Relaxed structures: Fm-3m KCl(100) on Fd-3m Si(100)

4 cells of KCl(100) on 5 of Si(100), with [01-1] along [01-3]; the film is strained by −2.7% and −2.7% in the plane and +0.7% along its normal. The learned potential PET-MAD placed the film on the substrate, for up to three pairs of terminations. DFT then relaxed up to 6 Å on each side of the interface, with the rest of the substrate held and the rest of the film rigid, and the same atoms of each slab alone.

The interface (24 Cl, 10 H, 24 K and 85 Si atoms), relaxed in r2SCAN+rVV10:
143
Lattice="3.8403 7.6806 0 -7.6806 3.8403 0 0 0 56" pbc="T T F"
H -1.918 1.659 7.017
H -5.758 5.5 7.017
H -1.918 5.5 7.017
H 1.923 5.5 7.017
H -1.918 9.34 7.017
H -5.766 3.691 8.167
H -1.926 3.691 8.167
H -5.766 7.531 8.167
H -1.926 7.531 8.167
H 1.915 7.531 8.167
Si -1.92 2.223 8.391
Si -5.761 6.063 8.391
Si -1.92 6.063 8.391
Si 1.92 6.063 8.391
Si -1.92 9.904 8.391
Si -0.001 1.895 9.682
Si -3.842 5.736 9.682
Si -0.001 5.736 9.682
Si -3.842 9.576 9.682
Si -0.001 9.576 9.682
Si -3.84 3.818 11.038
Si 0 3.818 11.038
Si -3.84 7.658 11.038
Si 0 7.658 11.038
Si -3.84 11.498 11.038
Si -5.761 3.842 12.394
Si -1.921 3.842 12.394
Si 1.92 3.842 12.394
Si -1.921 7.683 12.394
Si 1.92 7.683 12.394
Si -1.92 1.92 13.749
Si -5.76 5.76 13.749
Si -1.92 5.76 13.749
Si 1.92 5.76 13.749
Si -1.92 9.601 13.749
Si -3.84 1.92 15.107
Si 0 1.92 15.107
Si -3.84 5.76 15.107
Si 0 5.76 15.107
Si -3.84 9.601 15.107
Si 0 0 16.465
Si -3.84 3.84 16.465
Si 0 3.84 16.465
Si -3.84 7.681 16.465
Si 0 7.681 16.465
Si -5.76 3.84 17.822
Si -1.92 3.84 17.822
Si 1.92 3.84 17.822
Si -1.92 7.681 17.822
Si 1.92 7.681 17.822
Si -1.92 1.92 19.18
Si -5.76 5.76 19.18
Si -1.92 5.76 19.18
Si 1.92 5.76 19.18
Si -1.92 9.601 19.18
Si -3.84 1.92 20.538
Si 0 1.92 20.538
Si -3.84 5.76 20.538
Si 0 5.76 20.538
Si -3.84 9.601 20.538
Si 0 0 21.895
Si -3.84 3.84 21.895
Si 0 3.84 21.895
Si -3.84 7.681 21.895
Si 0 7.681 21.895
Si -5.76 3.84 23.253
Si -1.92 3.84 23.253
Si 1.92 3.84 23.253
Si -1.92 7.681 23.253
Si 1.92 7.681 23.253
Si -1.92 1.92 24.611
Si -5.76 5.76 24.611
Si -1.92 5.76 24.611
Si 1.92 5.76 24.611
Si -1.92 9.601 24.611
Si -0.007 9.531 25.939
Si 0.001 1.925 26.025
Si 0 5.688 25.96
Si -3.829 5.811 25.959
Si -3.852 9.676 25.97
Si -3.831 3.821 27.188
Si -0.025 7.586 27.294
Si -3.784 7.775 27.323
Si 0.008 0.022 27.436
Si -0.023 3.83 27.427
Si -5.651 3.757 28.686
Si -2.04 3.888 28.693
Si 1.828 7.613 28.739
Si -1.883 7.737 28.708
Si 1.943 3.986 28.75
Si -4.771 5.796 29.413
Si -2.746 1.924 29.818
Si -2.534 5.821 29.945
Si 2.536 5.82 30.079
Si -1.336 9.597 30.068
Cl -1.792 2.015 31.877
K 1.377 3.162 32.823
K -2.558 5.043 33.236
K 3.3 6.862 33.166
Cl 0.355 5.984 33.298
K -0.76 8.833 33.257
Cl -5.438 4.144 33.39
Cl -3.548 7.851 33.505
Cl 1.192 3.1 36.334
K -5.47 4.092 36.421
Cl -2.563 4.985 36.413
K 0.304 5.983 36.381
Cl 3.169 6.977 36.385
Cl -0.649 8.88 36.41
K -1.629 2.135 36.536
K -3.578 7.891 36.471
Cl -1.634 2.145 39.561
K 1.246 3.105 39.561
Cl -5.474 4.065 39.561
K -2.594 5.025 39.561
Cl 0.286 5.985 39.561
K 3.166 6.945 39.561
Cl -3.554 7.905 39.561
K -0.674 8.865 39.561
K -1.634 2.145 42.704
Cl 1.246 3.105 42.704
K -5.474 4.065 42.704
Cl -2.594 5.025 42.704
K 0.286 5.985 42.704
Cl 3.166 6.945 42.704
K -3.554 7.905 42.704
Cl -0.674 8.865 42.704
Cl -1.629 2.152 45.845
K 1.253 3.112 45.844
Cl -5.47 4.072 45.845
K -2.587 5.032 45.844
Cl 0.291 5.992 45.845
K 3.173 6.952 45.844
Cl -3.549 7.912 45.845
K -0.667 8.872 45.844
K -1.635 2.151 48.958
Cl 1.245 3.112 48.982
K -5.475 4.071 48.958
Cl -2.595 5.032 48.982
K 0.286 5.991 48.958
Cl 3.165 6.952 48.982
K -3.555 7.911 48.958
Cl -0.675 8.872 48.982

The strained slab of Fm-3m KCl(100) alone (24 Cl and 24 K atoms), relaxed in r2SCAN+rVV10:
48
Lattice="3.8403 7.6806 0 -7.6806 3.8403 0 0 0 28.8" pbc="T T F"
Cl -5.496 4.078 6.548
Cl -1.653 2.159 6.564
K 1.231 3.117 6.585
K -2.615 5.037 6.572
Cl 0.266 5.995 6.553
K 3.146 6.96 6.583
Cl -3.571 7.919 6.561
K -0.69 8.876 6.592
K -1.644 2.143 9.694
Cl 1.233 3.108 9.695
K -5.483 4.067 9.684
Cl -2.604 5.025 9.69
K 0.277 5.987 9.686
Cl 3.157 6.948 9.694
K -3.564 7.904 9.693
Cl -0.688 8.868 9.694
Cl -1.645 2.14 12.831
K 1.235 3.1 12.831
Cl -5.485 4.06 12.831
K -2.605 5.02 12.831
Cl 0.275 5.981 12.831
K 3.155 6.941 12.831
Cl -3.565 7.901 12.831
K -0.685 8.861 12.831
K -1.645 2.14 15.974
Cl 1.235 3.1 15.974
K -5.485 4.06 15.974
Cl -2.605 5.02 15.974
K 0.275 5.981 15.974
Cl 3.155 6.941 15.974
K -3.565 7.901 15.974
Cl -0.685 8.861 15.974
Cl -1.64 2.147 19.114
K 1.242 3.107 19.113
Cl -5.48 4.067 19.114
K -2.598 5.027 19.113
Cl 0.28 5.987 19.114
K 3.162 6.948 19.113
Cl -3.56 7.907 19.114
K -0.678 8.868 19.113
K -1.645 2.146 22.227
K -5.486 4.066 22.227
K 0.275 5.986 22.227
K -3.566 7.907 22.227
Cl 1.234 3.107 22.252
Cl -2.606 5.027 22.252
Cl 3.155 6.947 22.252
Cl -0.686 8.867 22.252
